Relaxed surfaces of PbAs2W9 (P4/mmm)

Miller indices refer to the conventional cell with roughly a = 3.2 Å, c = 20.1 Å. A slab's termination, or an adsorbate's site, needn't be the most stable one. Unless it was free, the lattice is the bulk crystal's, which may come from another functional.

A (001) slab (2 As, 1 Pb and 9 W atoms), relaxed in r2SCAN with the first 6 atoms held:
12
Lattice="3.1991 0 0 0 3.1991 0 0 0 32.3959" pbc="T T F"
W 1.6 1.6 12.755
W 0 0 14.297
W 1.6 1.6 15.873
W 0 0 17.443
W 1.6 1.6 19.013
W 0 0 20.588
Pb 0 0 7.282
As 1.6 1.6 9.828
W 0 0 11.172
W 1.6 1.6 22.147
W 0 0 23.69
As 1.6 1.6 25.036

A (111) slab (10 As, 5 Pb and 45 W atoms), relaxed in r2SCAN with the first 22 atoms held:
60
Lattice="4.5242 0 0 2.2621 20.2721 0 0 0 25.702" pbc="T T F"
W 4.524 12.631 10.815
W 2.262 14.163 10.987
W 4.524 15.744 11.165
As 2.262 17.041 11.31
Pb 4.524 19.515 11.588
As 4.524 1.717 11.866
W 2.262 3.014 12.012
W 4.524 4.594 12.189
W 2.262 6.127 12.361
W 4.524 7.692 12.537
W 2.262 9.253 12.712
W 4.524 10.813 12.887
W 2.262 12.378 13.063
W 4.524 13.911 13.235
W 2.262 15.491 13.413
As 4.524 16.788 13.558
Pb 2.262 19.262 13.836
As 2.262 1.464 14.114
W 4.524 2.762 14.26
W 2.262 4.342 14.437
W 4.524 5.875 14.609
W 2.262 7.44 14.785
As 4.524 2.863 6.869
W 2.262 3.788 7.641
W 4.523 5.312 7.814
W 2.261 6.772 7.981
W 4.524 8.256 8.155
W 2.262 9.785 8.289
Pb 4.528 0.42 8.513
W 4.523 11.285 8.489
As 4.523 16.83 8.516
W 2.263 12.784 8.638
W 4.525 14.251 8.803
W 2.262 15.768 9.007
As 2.262 2.017 9.556
W 4.524 3.301 9.693
W 2.262 4.892 9.952
W 4.524 6.419 10.143
W 2.262 7.966 10.324
W 4.524 9.515 10.479
W 2.262 11.068 10.668
W 4.524 8.974 14.943
W 2.262 10.541 15.097
W 4.525 12.061 15.264
W 2.265 13.63 15.497
W 4.515 15.137 15.612
As 2.242 16.419 16.165
W 2.262 2.717 16.409
Pb 4.419 18.502 16.372
W 4.524 4.241 16.627
W 2.262 5.698 16.776
As 4.524 1.666 16.925
W 4.522 7.208 16.941
W 2.263 8.728 17.112
W 4.523 10.286 17.24
W 2.262 11.783 17.416
W 4.524 13.296 17.636
W 2.276 14.677 17.986
Pb 2.728 17.422 19.071
As 4.548 15.082 19.414

A (112) slab (10 As, 5 Pb and 45 W atoms), relaxed in r2SCAN with the first 26 atoms held:
60
Lattice="4.5242 0 0 0 20.6472 0 0 0 26.8916" pbc="T T F"
W 0 8.837 11.239
Pb 2.262 19.16 11.239
W 2.262 10.368 11.583
As 0 0.942 11.784
W 0 11.905 11.928
W 2.262 2.216 12.07
W 2.262 13.41 12.266
W 0 3.767 12.419
W 0 14.962 12.614
W 2.262 5.272 12.757
As 2.262 16.235 12.9
W 0 6.809 13.102
W 2.262 8.341 13.446
Pb 0 18.665 13.446
W 0 9.873 13.79
As 2.262 0.446 13.991
W 2.262 11.41 14.135
W 0 1.72 14.277
W 0 12.915 14.473
W 2.262 3.272 14.626
W 2.262 14.466 14.821
W 0 4.776 14.964
As 0 15.74 15.107
W 2.262 6.314 15.309
W 0 7.845 15.653
Pb 2.262 18.169 15.653
As 0 2.618 6.927
W 2.262 3.441 7.811
W 0 4.936 8.144
Pb 0 0.034 8.335
W 2.262 6.369 8.474
W 0 7.829 8.801
W 2.262 9.346 9.103
As 2.262 1.487 9.533
W 0 10.825 9.462
W 0 2.753 9.798
W 2.262 12.299 9.783
W 0 13.734 10.098
As 0 16.326 10.084
W 2.262 4.309 10.225
W 2.262 15.236 10.481
W 0 5.802 10.587
W 2.262 7.321 10.927
W 2.262 9.361 15.964
W 0 10.88 16.305
W 2.262 1.446 16.41
W 2.262 12.372 16.666
As 0 0.355 16.807
W 0 2.948 16.793
W 2.262 4.383 17.109
W 0 13.929 17.093
W 0 5.857 17.43
As 2.262 15.195 17.359
W 2.262 7.336 17.789
W 0 8.852 18.09
W 2.262 10.312 18.417
Pb 0 16.648 18.557
W 0 11.746 18.747
W 2.262 13.241 19.081
As 0 14.064 19.965

A (113) slab (10 As, 5 Pb and 45 W atoms), relaxed in r2SCAN with the first 29 atoms held:
60
Lattice="4.5242 0 0 2.2621 21.2578 0 0 0 28.1565" pbc="T T F"
As 4.524 0.193 11.657
W 2.262 14.773 11.795
W 4.524 8.101 11.935
W 2.262 1.43 12.074
As 4.524 16.01 12.212
W 2.262 9.589 12.436
W 4.524 2.937 12.582
W 4.524 11.082 12.939
Pb 2.262 18.369 13.006
W 2.262 4.399 13.074
W 2.262 12.544 13.431
W 4.524 5.891 13.577
As 4.524 20.729 13.801
W 4.524 14.051 13.939
W 2.262 7.379 14.078
W 4.524 0.708 14.218
As 2.262 15.288 14.355
W 4.524 8.867 14.579
W 2.262 2.215 14.726
W 2.262 10.36 15.082
W 4.524 3.676 15.218
Pb 4.524 17.647 15.15
W 4.524 11.822 15.575
W 2.262 5.169 15.721
As 2.262 20.006 15.945
W 2.262 13.329 16.082
W 4.524 6.657 16.222
W 4.524 21.243 16.362
As 4.524 14.566 16.499
As 4.524 2.454 6.963
W 2.262 3.153 7.944
Pb 2.262 21.018 8.02
W 4.524 4.588 8.462
W 2.262 5.972 8.93
As 2.262 1.03 9.424
W 4.524 7.404 9.416
W 4.524 2.212 9.879
W 2.262 8.881 9.89
W 4.524 10.351 10.414
W 2.262 3.722 10.455
W 2.262 11.813 10.877
Pb 4.524 19.45 10.869
W 4.524 5.165 10.973
W 4.524 13.278 11.356
W 2.262 6.644 11.465
W 2.262 8.126 16.682
W 4.524 1.484 16.8
W 4.524 9.588 17.171
W 2.262 2.942 17.273
Pb 2.262 16.439 17.339
W 4.524 4.407 17.741
W 2.262 11.057 17.722
W 4.524 12.524 18.228
W 2.262 5.885 18.254
W 4.524 7.362 18.734
As 2.262 13.756 18.768
W 2.262 8.806 19.222
W 4.524 10.184 19.713
W 2.262 11.61 20.24
As 4.524 12.25 21.22

A (110) slab (10 As, 5 Pb and 45 W atoms), relaxed in r2SCAN with the first 12 atoms held:
60
Lattice="4.5242 0 0 0 20.1455 0 0 0 23.7883" pbc="T T F"
Pb 0 0 11.894
As 2.262 2.49 11.894
W 0 3.795 11.894
W 2.262 5.385 11.894
W 0 6.927 11.894
W 2.262 8.503 11.894
W 0 10.073 11.894
W 2.262 11.643 11.894
W 0 13.218 11.894
W 2.262 14.76 11.894
W 0 16.35 11.894
As 2.262 17.656 11.894
As 2.262 3.064 6.796
As 2.262 17.081 6.796
Pb 0 0 7.289
W 0 4.024 7.463
W 2.262 5.566 7.464
W 0 7.038 7.485
W 2.262 8.538 7.488
W 0 10.073 7.453
W 2.262 11.607 7.488
W 0 13.108 7.485
W 2.262 14.579 7.464
W 0 16.121 7.463
Pb 2.262 0 9.503
As 0 2.451 9.51
As 0 17.694 9.51
W 2.262 3.804 9.574
W 0 5.394 9.636
W 2.262 10.073 9.649
W 0 14.751 9.636
W 2.262 16.341 9.574
W 2.262 6.958 9.669
W 0 8.511 9.666
W 0 11.635 9.666
W 2.262 13.188 9.669
W 2.262 6.958 14.119
W 0 8.511 14.122
W 2.262 10.073 14.139
W 0 11.635 14.122
W 2.262 13.188 14.119
W 2.262 3.804 14.214
W 0 5.394 14.152
W 0 14.751 14.152
W 2.262 16.341 14.214
Pb 2.262 0 14.285
As 0 2.451 14.278
As 0 17.694 14.278
W 0 4.024 16.326
W 2.262 5.566 16.324
W 0 7.038 16.303
W 2.262 8.538 16.3
W 0 10.073 16.336
W 2.262 11.607 16.3
W 0 13.108 16.303
W 2.262 14.579 16.324
W 0 16.121 16.326
Pb 0 0 16.499
As 2.262 3.064 16.992
As 2.262 17.081 16.992

A (103) slab (16 As, 8 Pb and 72 W atoms), relaxed in r2SCAN with the first 34 atoms held:
96
Lattice="6.3981 0 0 0 22.3147 0 0 0 26.2923" pbc="T T F"
W 1.6 4.174 11.13
W 4.799 4.174 11.13
W 0 16.137 11.514
W 3.199 16.137 11.514
W 0 9.094 11.702
W 3.199 9.094 11.702
W 0 2.05 11.89
W 3.199 2.05 11.89
W 1.6 14.013 12.274
W 4.799 14.013 12.274
W 1.6 6.988 12.471
W 4.799 6.988 12.471
As 1.6 0.184 12.773
As 4.799 0.184 12.773
W 0 11.933 13.055
W 3.199 11.933 13.055
Pb 0 19.563 13.146
Pb 3.199 19.563 13.146
W 0 4.878 13.237
W 3.199 4.878 13.237
As 1.6 16.627 13.519
As 4.799 16.627 13.519
W 1.6 9.823 13.821
W 4.799 9.823 13.821
W 1.6 2.798 14.018
W 4.799 2.798 14.018
W 0 14.761 14.402
W 3.199 14.761 14.402
W 0 7.718 14.59
W 3.199 7.718 14.59
W 0 0.674 14.778
W 3.199 0.674 14.778
W 1.6 12.637 15.162
W 4.799 12.637 15.162
Pb 0 18.025 5.927
As 1.655 15.881 6.918
As 4.743 15.881 6.918
W 0 7.632 7.71
W 3.199 7.638 7.71
W 1.591 12.481 8.227
W 4.807 12.481 8.227
W 1.597 5.652 8.272
W 4.801 5.652 8.272
W 0 17.135 8.679
W 3.199 17.051 8.67
W 0 10.505 8.826
W 3.199 10.51 8.823
Pb 0 20.167 8.902
W 0 3.668 9.08
W 3.199 3.665 9.092
W 1.618 15.196 9.4
W 4.78 15.196 9.4
W 1.6 8.399 9.612
W 4.799 8.399 9.612
As 1.6 1.687 9.735
As 4.798 1.687 9.735
W 0 13.229 10.208
W 3.199 13.218 10.209
Pb 3.199 21.211 10.196
W 0 6.294 10.38
W 3.199 6.295 10.378
As 1.604 18.059 10.479
As 4.794 18.059 10.479
W 1.599 11.178 10.964
W 4.799 11.178 10.964
W 1.6 5.634 15.329
W 4.798 5.634 15.329
As 1.595 21.067 15.813
As 4.803 21.067 15.813
W 0 10.516 15.914
W 3.199 10.517 15.913
W 0 3.593 16.084
W 3.199 3.582 16.084
Pb 0 17.915 16.096
As 1.599 15.125 16.558
As 4.799 15.125 16.558
W 1.599 8.412 16.681
W 4.799 8.412 16.681
W 1.581 1.615 16.892
W 4.817 1.615 16.892
W 0 13.147 17.201
W 3.199 13.143 17.212
Pb 3.199 18.959 17.39
W 0 6.301 17.469
W 3.199 6.306 17.467
W 3.199 21.991 17.614
W 0 22.075 17.622
W 1.602 11.159 18.021
W 4.796 11.159 18.021
W 1.608 4.33 18.065
W 4.79 4.33 18.065
W 0 9.174 18.582
W 3.199 9.179 18.583
As 1.544 0.93 19.374
As 4.854 0.93 19.374
Pb 3.199 21.101 20.365

A (210) slab (16 As, 8 Pb and 72 W atoms), relaxed in r2SCAN with the first 30 atoms held:
96
Lattice="7.1533 0 0 0 20.1455 0 0 0 26.1854" pbc="T T F"
As 6.438 2.49 11.662
W 6.438 5.385 11.662
W 6.438 8.503 11.662
W 6.438 11.643 11.662
W 6.438 14.76 11.662
As 6.438 17.656 11.662
Pb 1.431 0 12.377
W 1.431 3.795 12.377
W 1.431 6.927 12.377
W 1.431 10.073 12.377
W 1.431 13.218 12.377
W 1.431 16.35 12.377
As 3.577 2.49 13.093
W 3.577 5.385 13.093
W 3.577 8.503 13.093
W 3.577 11.643 13.093
W 3.577 14.76 13.093
As 3.577 17.656 13.093
Pb 5.723 0 13.808
W 5.723 3.795 13.808
W 5.723 6.927 13.808
W 5.723 10.073 13.808
W 5.723 13.218 13.808
W 5.723 16.35 13.808
As 0.715 2.49 14.523
W 0.715 5.385 14.523
W 0.715 8.503 14.523
W 0.715 11.643 14.523
W 0.715 14.76 14.523
As 0.715 17.656 14.523
Pb 4.915 7.594 6.145
Pb 0.605 3.027 6.577
As 0.658 5.78 7.13
W 0.655 8.431 7.577
W 0.792 14.597 7.594
W 2.776 4.268 8.116
W 2.833 6.978 8.119
W 2.799 10.004 8.225
W 2.827 13.075 8.216
W 2.778 16.026 8.209
As 5.064 3.007 8.334
As 5.118 17.176 8.341
W 5.019 5.583 8.844
W 5.027 8.623 8.828
W 4.904 14.591 8.83
W 4.949 11.6 8.889
W 0.004 16.143 9.441
W 7.118 3.967 9.549
W 0.029 6.995 9.548
W 0.004 10.115 9.494
W 7.143 13.134 9.531
As 2.158 2.6 10.041
As 2.086 17.628 10.123
W 2.153 5.423 10.283
W 2.16 8.521 10.277
W 2.129 11.62 10.276
W 2.169 14.716 10.274
Pb 4.376 19.574 10.448
W 4.3 3.836 10.9
W 4.312 6.956 10.948
W 4.28 16.374 10.918
W 4.305 10.082 10.983
W 4.291 13.195 10.97
W 2.862 6.951 15.215
W 2.849 10.063 15.202
W 2.842 13.19 15.238
W 2.874 3.772 15.268
W 2.853 16.309 15.285
Pb 2.778 0.572 15.738
W 4.985 5.43 15.912
W 5.024 8.525 15.909
W 4.993 11.624 15.909
W 5.001 14.722 15.903
As 5.067 2.517 16.063
As 4.995 17.545 16.145
W 7.124 13.151 16.637
W 0.036 16.178 16.636
W 7.149 4.002 16.744
W 0.011 7.011 16.654
W 7.15 10.031 16.691
W 2.204 8.546 17.296
W 2.134 14.562 17.341
W 2.25 5.555 17.356
W 2.127 11.522 17.357
As 2.036 2.969 17.844
As 2.09 17.138 17.851
W 4.375 4.119 17.976
W 4.326 7.071 17.969
W 4.354 10.142 17.961
W 4.32 13.167 18.066
W 4.377 15.878 18.069
W 6.361 5.548 18.591
W 6.498 11.714 18.608
As 6.495 14.366 19.055
Pb 6.548 17.119 19.608
Pb 2.239 12.551 20.04

A (211) slab (16 As, 8 Pb and 72 W atoms), relaxed in r2SCAN with the first 36 atoms held:
96
Lattice="7.1533 0 0 -2.8613 20.1962 0 0 0 25.9802" pbc="T T F"
Pb 5.723 0.304 10.938
W 0.715 8.836 11.049
W 2.861 16.715 11.207
W 0.715 5.726 11.27
W 2.861 13.59 11.428
As 0.715 2.838 11.475
W 2.861 10.453 11.651
As -2.146 18.068 11.828
W 2.861 7.315 11.874
W -2.146 15.179 12.033
W 2.861 4.191 12.096
W 5.007 12.069 12.254
Pb 2.861 0.405 12.365
W 5.007 8.937 12.476
W 0 16.816 12.634
W 5.007 5.828 12.697
As 5.007 2.939 12.902
W 0 13.692 12.855
W 0 10.554 13.078
W 0 7.417 13.301
As 2.146 18.169 13.255
W 0 4.292 13.523
W 2.146 15.281 13.46
W 2.146 12.171 13.681
Pb 0 0.507 13.792
W 2.146 9.039 13.903
W 2.146 5.929 14.124
W 4.292 16.917 14.061
As 2.146 3.041 14.329
W 4.292 13.793 14.283
W 4.292 10.656 14.505
W 4.292 7.518 14.728
As -0.715 18.27 14.682
W -0.715 15.382 14.887
W 4.292 4.394 14.95
W -0.715 12.272 15.108
As -0.699 17.049 7.042
Pb 1.191 19.089 7.171
W 4.373 10.082 7.593
W 4.297 7.072 7.746
W 4.287 4.454 7.845
W -0.667 14.666 7.912
As 6.549 3.174 8.06
W -0.749 11.687 8.117
W -0.72 8.661 8.317
W -0.697 5.729 8.508
W 1.34 16.278 8.484
W 1.356 13.288 8.66
W 1.379 10.259 8.828
As 3.573 17.448 8.76
W 1.466 7.206 9.021
Pb -1.479 19.676 9.044
W 3.551 14.828 9.234
W 1.389 4.203 9.27
W 3.576 11.848 9.416
W 3.57 8.757 9.636
As 3.543 2.849 9.836
W -1.393 16.539 9.771
W 3.57 5.68 9.875
W -1.451 13.431 10.028
W -1.427 10.344 10.271
As 0.698 18.011 10.296
W 5.73 7.253 10.496
W 5.701 4.075 10.605
W 0.724 15.039 10.645
W 0.715 11.961 10.859
W -0.722 9.149 15.268
W -0.722 6.072 15.515
W 1.461 17.049 15.572
W 1.417 13.857 15.667
As 6.42 3.164 15.813
W 1.444 10.77 15.927
W 1.437 7.695 16.137
Pb 4.087 0.024 16.157
W 3.594 15.407 16.276
As 3.613 18.24 16.337
W 1.407 4.598 16.431
W 3.593 12.347 16.498
W 3.622 9.28 16.695
W 3.568 6.297 16.93
W -1.399 16.92 16.882
Pb 0.471 0.713 16.978
W -1.438 13.91 17.144
W -1.368 10.886 17.289
As 3.534 3.665 17.427
W 5.783 7.817 17.489
W 0.706 15.413 17.628
W 5.762 4.847 17.673
W 0.727 12.465 17.836
W 0.59 9.405 17.999
As 0.622 17.977 18.129
W 0.641 6.402 18.244
W 2.873 14.063 18.35
W 2.866 16.676 18.299
As 0.65 3.984 19.044
Pb 5.638 2.106 19.15

A (212) slab (16 As, 8 Pb and 72 W atoms), relaxed in r2SCAN with the first 36 atoms held:
96
Lattice="7.1533 0 0 1.4307 20.3477 0 0 0 25.9875" pbc="T T F"
As 5.007 3.37 10.919
W 7.153 7.865 11.003
W 2.146 12.634 11.048
W 4.292 17.395 11.095
W 7.153 4.763 11.444
W 2.146 9.525 11.49
W 4.292 14.294 11.535
As 6.438 18.788 11.619
W 2.146 6.438 11.928
Pb 7.153 1.006 11.977
W 4.292 11.18 11.977
W 6.438 15.921 12.027
As 2.146 3.571 12.336
W 4.292 8.066 12.42
W 6.438 12.835 12.465
W 1.431 17.596 12.511
W 4.292 4.964 12.86
W 6.438 9.726 12.906
W 1.431 14.495 12.952
As 3.577 18.989 13.036
W 6.438 6.639 13.345
Pb 4.292 1.207 13.394
W 1.431 11.381 13.394
W 3.577 16.122 13.443
As 6.438 3.773 13.752
W 1.431 8.267 13.836
W 3.577 13.036 13.881
W 5.723 17.797 13.928
W 1.431 5.166 14.277
W 3.577 9.927 14.323
W 5.723 14.696 14.368
As 7.869 19.19 14.452
Pb 1.431 1.408 14.81
W 3.577 6.841 14.761
W 5.723 11.582 14.81
W 7.869 16.324 14.859
Pb 2.891 19.398 6.75
As 7.912 17.502 6.971
As 3.766 3.501 7.467
W 3.605 6.01 7.844
W 5.758 10.528 7.949
W 7.965 15.143 7.935
W 5.666 7.571 8.297
W 7.802 12.165 8.36
W 2.798 16.754 8.396
As 5.046 17.95 8.565
W 5.666 4.617 8.714
Pb 6.76 0.797 8.84
W 0.655 9.143 8.767
W 2.794 13.79 8.772
As 0.738 3.57 9.139
W 0.707 6.222 9.074
W 2.793 10.79 9.188
W 4.984 15.374 9.258
Pb 3.001 1.445 9.38
W 2.862 7.741 9.59
W 7.174 17.086 9.648
W 4.997 12.418 9.654
W 2.905 4.619 9.911
W 4.99 9.348 10.1
W 7.136 14.029 10.139
As 2.157 18.577 10.128
W 5.012 6.282 10.539
W 7.149 10.971 10.605
W 2.153 15.69 10.645
W 5.714 8.502 15.222
As 3.587 4.028 15.298
W 7.867 13.231 15.265
W 2.877 18.019 15.398
W 0.722 10.138 15.682
W 2.847 14.847 15.744
W 5.74 5.386 15.773
W 0.716 7.104 16.116
As 5.03 19.304 16.086
W 2.868 11.785 16.209
W 5.014 16.457 16.247
Pb 5.365 2.035 16.465
As 0.742 4.304 16.722
W 2.852 8.731 16.653
W 5.014 13.402 16.675
W 7.18 17.98 16.737
W 2.882 5.783 17.093
W 5.042 10.362 17.113
W 7.128 14.995 17.213
W 5.05 7.452 17.484
W 7.216 11.995 17.545
W 2.111 16.529 17.606
As 2.011 19.117 17.87
W 7.246 8.98 17.977
W 2.129 13.608 17.993
W 4.243 17.871 18.151
As 5.024 5.043 18.422
W 7.291 6.341 18.383
W 2.122 10.601 18.356
W 4.283 15.261 18.403
Pb 2.982 3.004 18.49
